Relaxed crystal structures

CaH (P4/nmm), relaxed in vdW-DF3-opt2:
{"group": "P4/nmm", "origin": 2, "cell": {"a": 3.792, "c": 5.639}, "sites": [["Ca", "2c", 0.25, 0.25, 0.2229], ["H", "2a", 0.75, 0.25, 0]]}

InBi (P4/nmm), relaxed in vdW-DF3-opt2:
{"group": "P4/nmm", "origin": 2, "cell": {"a": 4.933, "c": 4.975}, "sites": [["Bi", "2c", 0.25, 0.25, 0.394], ["In", "2a", 0.75, 0.25, 0]]}

SrH (P4/nmm), relaxed in vdW-DF3-opt2:
{"group": "P4/nmm", "origin": 2, "cell": {"a": 4.106, "c": 6.15}, "sites": [["Sr", "2c", 0.25, 0.25, 0.2204], ["H", "2a", 0.75, 0.25, 0]]}

ScH (P4/nmm), relaxed in vdW-DF3-opt2:
{"group": "P4/nmm", "origin": 2, "cell": {"a": 3.252, "c": 4.997}, "sites": [["Sc", "2c", 0.25, 0.25, 0.24], ["H", "2a", 0.75, 0.25, 0]]}

CaF (P4/nmm), relaxed in r2SCAN:
{"group": "P4/nmm", "origin": 2, "cell": {"a": 3.888, "c": 5.709}, "sites": [["Ca", "2c", 0.25, 0.25, 0.2248], ["F", "2a", 0.75, 0.25, 0]]}

SrF (P4/nmm), relaxed in vdW-DF3-opt2:
{"group": "P4/nmm", "origin": 2, "cell": {"a": 4.178, "c": 6.08}, "sites": [["Sr", "2c", 0.25, 0.25, 0.224], ["F", "2a", 0.75, 0.25, 0]]}

CaF (P4/nmm), relaxed in vdW-DF3-opt2:
{"group": "P4/nmm", "origin": 2, "cell": {"a": 3.888, "c": 5.623}, "sites": [["Ca", "2c", 0.25, 0.25, 0.2283], ["F", "2a", 0.75, 0.25, 0]]}

CaCl (P4/nmm), relaxed in r2SCAN:
{"group": "P4/nmm", "origin": 2, "cell": {"a": 4.623, "c": 6.309}, "sites": [["Ca", "2c", 0.25, 0.25, 0.2548], ["Cl", "2a", 0.75, 0.25, 0]]}

LaO (P4/nmm), relaxed in vdW-DF3-opt2:
{"group": "P4/nmm", "origin": 2, "cell": {"a": 4.173, "c": 5.982}, "sites": [["La", "2c", 0.25, 0.25, 0.1909], ["O", "2a", 0.75, 0.25, 0]]}

MgF (P4/nmm), relaxed in r2SCAN:
{"group": "P4/nmm", "origin": 2, "cell": {"a": 3.463, "c": 4.798}, "sites": [["Mg", "2c", 0.25, 0.25, 0.2418], ["F", "2a", 0.75, 0.25, 0]]}

BaF (P4/nmm), relaxed in vdW-DF3-opt2:
{"group": "P4/nmm", "origin": 2, "cell": {"a": 4.517, "c": 6.549}, "sites": [["Ba", "2c", 0.25, 0.25, 0.2131], ["F", "2a", 0.75, 0.25, 0]]}

ZrH (P4/nmm), relaxed in vdW-DF3-opt2:
{"group": "P4/nmm", "origin": 2, "cell": {"a": 3.235, "c": 4.967}, "sites": [["Zr", "2c", 0.25, 0.25, 0.2731], ["H", "2a", 0.75, 0.25, 0]]}
